Relaxed structures from a DFT study of N,N'-diisopropylformamidine adsorbed on α-cristobalite SiO2(101) with 4.9 single silanols per nm²

They can include metastable forms and reference structures, such as a clean host or a free molecule. Learned potentials proposed many of the starting structures, and made any amorphous part.

A slab (C7H32N2O64Si32), relaxed in r2SCAN+rVV10 with the first 40 atoms held:
137
Lattice="12.8567 0 0 -2.0524 12.6918 0 0 0 32" pbc="T T F"
H 7.08 2.814 5
H 3.353 5.987 5
H -0.375 9.16 5
H 8.755 12.333 5
H 1.73 0.184 5.474
H 10.859 3.357 5.474
H 7.132 6.53 5.474
H 3.405 9.703 5.474
O 5.86 1.102 6.332
O 2.133 4.275 6.332
O 11.262 7.448 6.332
O 7.535 10.621 6.332
Si 6.589 2.542 6.355
Si 2.862 5.715 6.355
Si -0.866 8.888 6.355
Si 8.264 12.061 6.355
Si 2.254 0.294 6.843
O 9.267 0.518 6.773
Si 11.383 3.467 6.843
O 5.539 3.691 6.773
Si 7.656 6.64 6.843
O 1.812 6.864 6.773
Si 3.929 9.813 6.843
O 10.941 10.037 6.773
O 0 2.816 6.898
O 9.129 5.989 6.898
O 5.402 9.162 6.898
O 1.675 12.335 6.898
Si 5.232 0.017 7.345
O 2.383 1.84 7.29
Si 1.505 3.19 7.345
O 11.512 5.013 7.29
Si 10.634 6.363 7.345
O 7.785 8.186 7.29
Si 6.907 9.536 7.345
O 4.058 11.358 7.29
O 7.806 2.577 7.414
O 4.078 5.75 7.414
O 0.351 8.923 7.414
O 9.48 12.096 7.414
Si 9.107 1.721 7.842
O 10.408 2.677 7.864
Si 5.378 4.89 7.857
O 6.679 5.848 7.863
Si 1.649 8.065 7.857
O 2.953 9.018 7.864
Si 10.777 11.239 7.85
O -0.773 12.19 7.864
O 5.264 0.631 8.836
O 1.538 3.832 8.82
O 10.666 7.014 8.82
O 6.903 10.17 8.831
O 8.916 1.134 9.33
O 10.555 10.672 9.345
O 5.208 4.312 9.36
O 1.444 7.511 9.363
O 9.204 5.349 10.211
Si 4.602 0.409 10.287
O 0.114 2.171 10.276
Si 0.884 3.59 10.268
Si 9.994 6.762 10.258
O 5.471 8.512 10.279
Si 6.25 9.93 10.286
O 1.727 11.705 10.297
O 3.608 1.643 10.595
O -0.145 4.794 10.581
O 8.977 7.966 10.604
O 5.235 11.134 10.65
Si 9.433 1.356 10.844
Si 5.684 4.523 10.898
Si 1.916 7.7 10.904
Si 11.055 10.874 10.871
O 10.893 0.723 11.073
O 3.387 7.079 11.119
O -0.34 10.224 11.063
O 9.553 2.927 11.208
O 7.164 3.928 11.153
O 5.773 6.089 11.268
O 2.024 9.259 11.32
O -1.657 12.43 11.273
O 5.757 0.402 11.421
Si 12.428 1.133 11.403
O 2.058 3.634 11.379
Si 8.716 4.3 11.352
O 11.144 6.761 11.395
Si 4.927 7.46 11.395
O 7.428 9.951 11.395
Si 1.187 10.636 11.395
Si -0.39 5.894 11.743
Si 8.748 9.092 11.746
O 8.374 0.606 11.803
Si 3.365 2.753 11.753
O 10.012 10.097 11.837
Si 5.065 12.289 11.777
O 4.655 3.721 11.857
O 0.87 6.899 11.85
O -0.204 1.816 12.85
O 8.987 4.975 12.815
O 5.078 8.105 12.876
O 1.4 11.238 12.891
H 1.275 12.183 13.038
H 9.916 4.977 13.096
O -0.75 5.127 13.139
O 3.076 1.988 13.162
H -0.413 4.227 13.244
H 5.974 8.254 13.2
O 8.435 8.381 13.179
H 8.743 7.476 13.299
O 5.002 11.684 13.285
H 2.135 1.966 13.385
H 4.287 11.072 13.48
H 12.314 1.186 13.646
H 10.038 2.104 13.673
H -1.292 11.824 13.73
H 7.567 1.793 13.868
N 11.954 0.046 14.547
H 10.183 9.9 14.5
C 9.602 1.802 14.634
H 8.07 3.312 14.608
H 6.725 12.542 14.637
N 9.653 0.342 14.74
C 8.144 2.228 14.684
C -1.776 11.88 14.714
C 8.712 12.279 14.729
H 8.519 11.22 14.91
C 10.818 10.46 15.186
H 1.41 0.933 15.339
H -1.086 9.932 15.257
H 7.695 1.916 15.63
H 10.342 3.554 15.636
H 0.147 12.079 15.694
C -0.814 12.595 15.659
H 11.438 2.168 15.751
C 10.392 2.47 15.755
H 10.357 10.453 16.178
H 9.96 2.211 16.724
H -1.23 12.628 16.668

A slab (C7H32N2O64Si32), relaxed in r2SCAN+rVV10 with the first 40 atoms held:
137
Lattice="12.8567 0 0 -2.0524 12.6918 0 0 0 32" pbc="T T F"
H 7.08 2.814 5
H 3.353 5.987 5
H -0.375 9.16 5
H 8.755 12.333 5
H 1.73 0.184 5.474
H 10.859 3.357 5.474
H 7.132 6.53 5.474
H 3.405 9.703 5.474
O 5.86 1.102 6.332
O 2.133 4.275 6.332
O 11.262 7.448 6.332
O 7.535 10.621 6.332
Si 6.589 2.542 6.355
Si 2.862 5.715 6.355
Si -0.866 8.888 6.355
Si 8.264 12.061 6.355
Si 2.254 0.294 6.843
O 9.267 0.518 6.773
Si 11.383 3.467 6.843
O 5.539 3.691 6.773
Si 7.656 6.64 6.843
O 1.812 6.864 6.773
Si 3.929 9.813 6.843
O 10.941 10.037 6.773
O 0 2.816 6.898
O 9.129 5.989 6.898
O 5.402 9.162 6.898
O 1.675 12.335 6.898
Si 5.232 0.017 7.345
O 2.383 1.84 7.29
Si 1.505 3.19 7.345
O 11.512 5.013 7.29
Si 10.634 6.363 7.345
O 7.785 8.186 7.29
Si 6.907 9.536 7.345
O 4.058 11.358 7.29
O 7.806 2.577 7.414
O 4.078 5.75 7.414
O 0.351 8.923 7.414
O 9.48 12.096 7.414
Si 1.652 8.067 7.842
Si 9.103 1.719 7.858
O 10.408 2.672 7.865
Si 5.375 4.893 7.85
O 6.681 5.844 7.864
O 2.953 9.022 7.864
Si 10.78 11.236 7.857
O -0.775 12.194 7.863
O 5.267 0.67 8.819
O 1.5 3.824 8.831
O 10.665 6.977 8.836
O 6.939 10.176 8.821
O 5.15 4.328 9.346
O 1.458 7.482 9.331
O 8.899 1.166 9.364
O 10.609 10.658 9.359
O 1.754 11.691 10.205
Si 4.593 0.414 10.255
O 0.069 2.165 10.279
Si 0.849 3.583 10.287
O 9.184 5.356 10.298
Si 10.005 6.754 10.287
O 5.522 8.512 10.283
Si 6.288 9.933 10.271
O 3.573 1.615 10.601
O 9.009 7.986 10.598
O 5.256 11.135 10.584
O -0.165 4.787 10.653
Si 1.978 7.702 10.844
Si 9.37 1.353 10.905
Si 5.651 4.525 10.871
Si 11.087 10.868 10.897
O 10.842 0.734 11.119
O 7.114 3.875 11.056
O 3.438 7.066 11.068
O -0.289 10.275 11.149
O 2.1 9.272 11.212
O 9.476 2.911 11.323
O 5.794 6.079 11.282
Si 1.264 10.646 11.348
O -1.682 12.434 11.269
O 5.743 0.414 11.393
Si 12.383 1.113 11.395
O 2.028 3.602 11.394
Si 8.639 4.288 11.395
O 11.161 6.748 11.421
Si 4.971 7.475 11.407
O 7.463 9.98 11.38
Si 3.345 2.74 11.745
Si 5.012 12.238 11.743
O 4.611 3.743 11.838
Si -0.337 5.943 11.778
O 0.921 6.952 11.805
Si 8.77 9.097 11.754
O 8.326 0.55 11.85
O 10.06 10.064 11.857
O 1.533 11.329 12.809
O 12.534 1.759 12.877
O 8.845 4.89 12.892
O 5.186 8.159 12.855
H 8.713 5.834 13.039
H 2.46 11.33 13.093
O 4.649 11.474 13.14
H 0.574 1.906 13.2
O 3.03 2.025 13.176
O 8.48 8.334 13.165
H 4.984 10.573 13.247
H 3.334 1.118 13.292
O -0.401 5.34 13.287
H 7.54 8.317 13.392
H 11.74 4.727 13.483
H 4.836 7.536 13.649
H 6.104 5.457 13.743
H 2.564 8.472 13.68
H 0.09 8.184 13.855
H 4.698 3.556 14.528
H 1.275 6.236 14.648
N 4.455 6.398 14.557
C 2.119 8.179 14.639
H 0.598 9.701 14.594
C 5.622 5.526 14.727
C 3.26 5.954 14.74
C 0.663 8.617 14.675
N 2.155 6.72 14.753
H 3.054 4.897 14.923
C 5.343 4.111 15.209
H 6.288 3.571 15.279
H 6.784 7.258 15.337
H 0.204 8.313 15.619
H 2.867 9.929 15.637
H 7.55 5.702 15.703
C 6.597 6.233 15.666
H 3.951 8.535 15.764
C 2.908 8.845 15.762
H 4.885 4.116 16.202
H 6.183 6.279 16.676
H 2.468 8.595 16.73

A slab (C7H32N2O64Si32), relaxed in r2SCAN+rVV10 with the first 40 atoms held:
137
Lattice="12.8567 0 0 -2.0524 12.6918 0 0 0 32" pbc="T T F"
H 7.08 2.814 5
H 3.353 5.987 5
H -0.375 9.16 5
H 8.755 12.333 5
H 1.73 0.184 5.474
H 10.859 3.357 5.474
H 7.132 6.53 5.474
H 3.405 9.703 5.474
O 5.86 1.102 6.332
O 2.133 4.275 6.332
O 11.262 7.448 6.332
O 7.535 10.621 6.332
Si 6.589 2.542 6.355
Si 2.862 5.715 6.355
Si -0.866 8.888 6.355
Si 8.264 12.061 6.355
Si 2.254 0.294 6.843
O 9.267 0.518 6.773
Si 11.383 3.467 6.843
O 5.539 3.691 6.773
Si 7.656 6.64 6.843
O 1.812 6.864 6.773
Si 3.929 9.813 6.843
O 10.941 10.037 6.773
O 0 2.816 6.898
O 9.129 5.989 6.898
O 5.402 9.162 6.898
O 1.675 12.335 6.898
Si 5.232 0.017 7.345
O 2.383 1.84 7.29
Si 1.505 3.19 7.345
O 11.512 5.013 7.29
Si 10.634 6.363 7.345
O 7.785 8.186 7.29
Si 6.907 9.536 7.345
O 4.058 11.358 7.29
O 7.806 2.577 7.414
O 4.078 5.75 7.414
O 0.351 8.923 7.414
O 9.48 12.096 7.414
Si 9.104 1.721 7.839
O 10.408 2.672 7.866
Si 5.38 4.894 7.853
O 6.681 5.851 7.862
Si 1.649 8.062 7.854
O 2.952 9.018 7.864
Si 10.778 11.239 7.857
O -0.773 12.19 7.864
O 5.242 0.634 8.841
O 1.536 3.795 8.838
O 10.663 7.014 8.821
O 6.939 10.179 8.822
O 8.865 1.129 9.317
O 1.452 7.471 9.346
O 5.218 4.331 9.359
O 10.567 10.693 9.365
O 9.248 5.311 10.216
O 5.479 8.481 10.192
Si 6.258 9.898 10.249
Si 4.576 0.394 10.292
O 0.089 2.141 10.303
Si 0.886 3.548 10.291
Si 10.01 6.741 10.265
O 1.716 11.682 10.265
O -0.133 4.766 10.595
O 8.973 7.926 10.625
O 5.218 11.083 10.597
O 3.597 1.622 10.657
Si 9.387 1.317 10.831
Si 5.699 4.542 10.893
Si 1.926 7.679 10.882
Si 11.037 10.876 10.906
O 10.842 0.658 11.006
O 7.174 3.938 11.148
O 3.408 7.083 11.116
O -0.356 10.233 11.115
O 9.53 2.878 11.226
O 2.026 9.247 11.245
O 5.803 6.107 11.284
O 5.733 0.341 11.43
Si 12.346 1.115 11.412
O 2.046 3.577 11.416
Si 8.733 4.275 11.358
O 11.171 6.755 11.39
Si 4.949 7.473 11.353
O 7.405 9.911 11.389
Si 1.186 10.62 11.376
O -1.711 12.424 11.354
Si -0.371 5.877 11.746
Si 5.038 12.212 11.739
O 8.329 0.552 11.784
Si 3.393 2.759 11.804
O 4.658 3.762 11.84
O 0.895 6.879 11.843
Si 8.732 9.062 11.754
O 9.99 10.068 11.845
O 12.434 1.855 12.843
O 9.01 4.948 12.82
O 5.152 8.215 12.796
O 1.336 11.242 12.864
H 9.939 4.955 13.099
O -0.737 5.126 13.148
H 2.161 11.666 13.118
H 6.05 8.173 13.154
O 8.382 8.363 13.186
H 4.886 10.548 13.224
O 4.902 11.514 13.208
O 3.281 2.122 13.284
H -0.418 4.219 13.253
H 8.764 7.495 13.358
H 2.47 1.658 13.517
H 12.097 1.315 13.65
H 7.314 1.962 13.601
H -0.768 12.642 13.709
H 9.778 2.286 13.788
C 7.758 2.327 14.528
H 7.67 3.412 14.534
H 6.388 12.649 14.479
H 10.473 10.998 14.561
N 11.613 0.205 14.748
N 9.29 0.463 14.686
C 9.219 1.925 14.66
C 8.36 12.425 14.75
H 8.171 11.348 14.838
C -0.883 12.515 14.785
H -0.087 11.849 15.119
C 10.61 11.935 15.123
H 1.288 0.789 15.286
H 7.181 1.932 15.369
C 9.834 2.531 15.917
H 9.792 3.619 15.851
H 10.871 2.227 16.039
C 10.526 11.628 16.616
H 9.27 2.218 16.799
H -1.547 10.927 16.911
H 9.561 11.191 16.878
H 10.648 12.548 17.192

A slab (C7H32N2O64Si32), relaxed in r2SCAN+rVV10 with the first 40 atoms held:
137
Lattice="12.8567 0 0 -2.0524 12.6918 0 0 0 32" pbc="T T F"
H 7.08 2.814 5
H 3.353 5.987 5
H -0.375 9.16 5
H 8.755 12.333 5
H 1.73 0.184 5.474
H 10.859 3.357 5.474
H 7.132 6.53 5.474
H 3.405 9.703 5.474
O 5.86 1.102 6.332
O 2.133 4.275 6.332
O 11.262 7.448 6.332
O 7.535 10.621 6.332
Si 6.589 2.542 6.355
Si 2.862 5.715 6.355
Si -0.866 8.888 6.355
Si 8.264 12.061 6.355
Si 2.254 0.294 6.843
O 9.267 0.518 6.773
Si 11.383 3.467 6.843
O 5.539 3.691 6.773
Si 7.656 6.64 6.843
O 1.812 6.864 6.773
Si 3.929 9.813 6.843
O 10.941 10.037 6.773
O 0 2.816 6.898
O 9.129 5.989 6.898
O 5.402 9.162 6.898
O 1.675 12.335 6.898
Si 5.232 0.017 7.345
O 2.383 1.84 7.29
Si 1.505 3.19 7.345
O 11.512 5.013 7.29
Si 10.634 6.363 7.345
O 7.785 8.186 7.29
Si 6.907 9.536 7.345
O 4.058 11.358 7.29
O 7.806 2.577 7.414
O 4.078 5.75 7.414
O 0.351 8.923 7.414
O 9.48 12.096 7.414
Si 1.648 8.066 7.85
Si 10.782 11.24 7.843
Si 9.106 1.717 7.857
O 10.407 2.675 7.863
Si 5.376 4.892 7.857
O 6.68 5.846 7.864
O 2.954 9.017 7.864
O -0.774 12.196 7.863
O 5.264 0.659 8.82
O 1.538 3.842 8.82
O 10.629 6.997 8.831
O 6.938 10.15 8.836
O 1.426 7.497 9.344
O 10.592 10.654 9.331
O 8.935 1.139 9.36
O 5.172 4.339 9.364
O 0.075 2.177 10.21
Si 4.611 0.42 10.269
Si 0.864 3.591 10.257
O 9.197 5.34 10.279
Si 9.976 6.759 10.286
O 5.452 8.534 10.298
Si 6.276 9.93 10.287
O 1.788 11.693 10.281
O 3.583 1.624 10.582
O -0.153 4.795 10.601
O 8.963 7.963 10.65
O 5.283 11.164 10.594
Si -1.748 10.877 10.846
Si 9.411 1.35 10.897
Si 5.644 4.53 10.904
Si 1.925 7.7 10.87
O 7.114 3.908 11.12
O 3.387 7.05 11.063
O -0.289 10.243 11.078
O 10.891 0.757 11.152
O -1.628 12.448 11.21
O 9.5 2.917 11.266
O 5.751 6.089 11.319
O 2.071 9.257 11.27
O 5.786 0.465 11.378
Si 12.444 1.129 11.352
O 2.015 3.592 11.395
Si 8.655 4.288 11.395
O 11.154 6.778 11.394
Si 4.913 7.464 11.395
O 7.431 9.922 11.422
Si 1.248 10.651 11.406
Si 3.337 2.725 11.743
Si -0.382 5.919 11.745
O 0.881 6.925 11.837
Si 8.792 9.118 11.777
O 10.049 10.128 11.804
Si 5.04 12.273 11.753
O 8.383 0.549 11.858
O 4.598 3.73 11.851
O -0.144 1.805 12.814
O 8.808 4.933 12.876
O 5.125 8.065 12.892
O 1.477 11.327 12.856
H 4.995 9.009 13.041
H 0.784 1.806 13.097
O 2.976 1.961 13.14
H 9.704 5.081 13.199
O -0.695 5.207 13.177
O 4.746 11.508 13.161
H 3.319 1.064 13.252
H -0.387 4.301 13.297
O 8.73 8.513 13.285
H 3.804 11.485 13.378
H 8.015 7.9 13.481
H 1.145 10.689 13.649
H 2.442 8.623 13.72
H -1.125 11.611 13.678
H 9.26 11.303 13.883
H 1.052 6.706 14.492
N 0.787 9.543 14.544
H 11.822 0.133 14.613
H 10.465 9.363 14.643
C -1.559 11.311 14.641
C 1.962 8.679 14.705
C -0.405 9.091 14.728
N -1.513 9.851 14.746
C 9.841 11.742 14.694
H -0.604 8.033 14.906
H 2.643 6.725 15.24
C 1.694 7.259 15.176
H 3.114 10.414 15.329
H 1.242 0.368 15.64
C 2.933 9.386 15.648
H 9.395 11.437 15.645
H 3.889 8.86 15.68
H 0.282 11.673 15.752
C -0.763 11.976 15.759
H 1.238 7.253 16.17
H 2.521 9.421 16.66
H -1.193 11.72 16.73

A slab (H16O64Si32), relaxed in r2SCAN+rVV10 with the first 40 atoms held:
112
Lattice="12.8567 0 0 -2.0524 12.6918 0 0 0 25" pbc="T T F"
H 7.08 2.814 5
H 3.353 5.987 5
H -0.375 9.16 5
H 8.755 12.333 5
H 1.73 0.184 5.474
H 10.859 3.357 5.474
H 7.132 6.53 5.474
H 3.405 9.703 5.474
O 5.86 1.102 6.332
O 2.133 4.275 6.332
O 11.262 7.448 6.332
O 7.535 10.621 6.332
Si 6.589 2.542 6.355
Si 2.862 5.715 6.355
Si -0.866 8.888 6.355
Si 8.264 12.061 6.355
Si 2.254 0.294 6.843
O 9.267 0.518 6.773
Si 11.383 3.467 6.843
O 5.539 3.691 6.773
Si 7.656 6.64 6.843
O 1.812 6.864 6.773
Si 3.929 9.813 6.843
O 10.941 10.037 6.773
O 0 2.816 6.898
O 9.129 5.989 6.898
O 5.402 9.162 6.898
O 1.675 12.335 6.898
Si 5.232 0.017 7.345
O 2.383 1.84 7.29
Si 1.505 3.19 7.345
O 11.512 5.013 7.29
Si 10.634 6.363 7.345
O 7.785 8.186 7.29
Si 6.907 9.536 7.345
O 4.058 11.358 7.29
O 7.806 2.577 7.414
O 4.078 5.75 7.414
O 0.351 8.923 7.414
O 9.48 12.096 7.414
Si 10.778 11.239 7.846
Si 9.107 1.718 7.853
O 10.408 2.675 7.863
Si 5.377 4.892 7.855
O 6.68 5.847 7.864
Si 1.648 8.065 7.851
O 2.952 9.02 7.865
O -0.772 12.19 7.865
O 5.26 0.632 8.838
O 1.543 3.844 8.817
O 10.639 7.002 8.827
O 6.942 10.161 8.829
O 1.429 7.501 9.349
O 10.57 10.667 9.34
O 8.932 1.137 9.351
O 5.178 4.327 9.355
O 0.12 2.148 10.21
Si 4.626 0.403 10.297
Si 0.875 3.579 10.255
O 9.21 5.355 10.282
Si 9.994 6.771 10.288
O 5.46 8.537 10.277
Si 6.289 9.93 10.281
O 1.8 11.671 10.323
O 3.602 1.605 10.625
O -0.16 4.764 10.599
O 8.991 7.984 10.642
O 5.293 11.163 10.597
Si 9.432 1.359 10.878
Si 5.672 4.527 10.887
Si 1.935 7.659 10.878
Si 11.078 10.868 10.86
O 3.411 7.04 11.044
O -0.315 10.207 11.049
O 10.908 0.749 11.111
O 7.139 3.896 11.094
O 9.533 2.925 11.241
O -1.614 12.43 11.244
O 5.784 6.089 11.285
O 2.051 9.218 11.313
O 5.789 0.425 11.422
Si 12.456 1.116 11.353
O 2.037 3.601 11.381
Si 8.676 4.288 11.387
O 11.182 6.778 11.385
Si 4.937 7.459 11.374
O 7.438 9.925 11.414
Si 1.214 10.595 11.373
O 8.398 0.571 11.843
Si 3.357 2.747 11.75
O 4.628 3.736 11.842
Si -0.381 5.886 11.752
O 0.907 6.865 11.839
Si 8.786 9.108 11.8
O 10.041 10.127 11.841
Si 5.079 12.269 11.76
O -0.176 1.81 12.812
O 1.395 11.301 12.846
O 8.804 4.91 12.877
O 5.157 8.05 12.87
H 5.048 8.995 13.027
H 0.735 1.799 13.14
O 2.991 2.034 13.172
H 9.689 5.092 13.214
O -0.716 5.164 13.168
O 4.866 11.492 13.177
H -0.439 4.248 13.279
O 8.679 8.466 13.276
H 3.429 1.199 13.362
H 7.942 7.875 13.455
H 0.969 10.853 13.581
H 3.987 11.576 13.557

The free adsorbate (C7H16N2), relaxed in r2SCAN+rVV10:
25
C7H16N2
C 2.942 -0.559 0.401
C 1.87 -1.224 -0.46
C 1.67 -2.678 -0.042
N 0.695 -0.367 -0.451
C -0.441 -0.83 -0.114
N -1.578 -0.075 -0.141
C -1.549 1.368 -0.349
C -2.943 1.837 -0.731
C -1.012 2.105 0.875
H 2.629 -0.556 1.448
H 3.893 -1.09 0.326
H 3.088 0.475 0.089
H 2.236 -1.224 -1.496
H 0.94 -3.191 -0.671
H 2.616 -3.215 -0.125
H 1.34 -2.751 0.999
H -0.63 -1.863 0.196
H -2.374 -0.446 0.35
H -0.86 1.534 -1.181
H -3.653 1.636 0.078
H -3.296 1.333 -1.631
H -2.947 2.912 -0.91
H -0.935 3.176 0.676
H -1.68 1.964 1.73
H -0.022 1.73 1.133
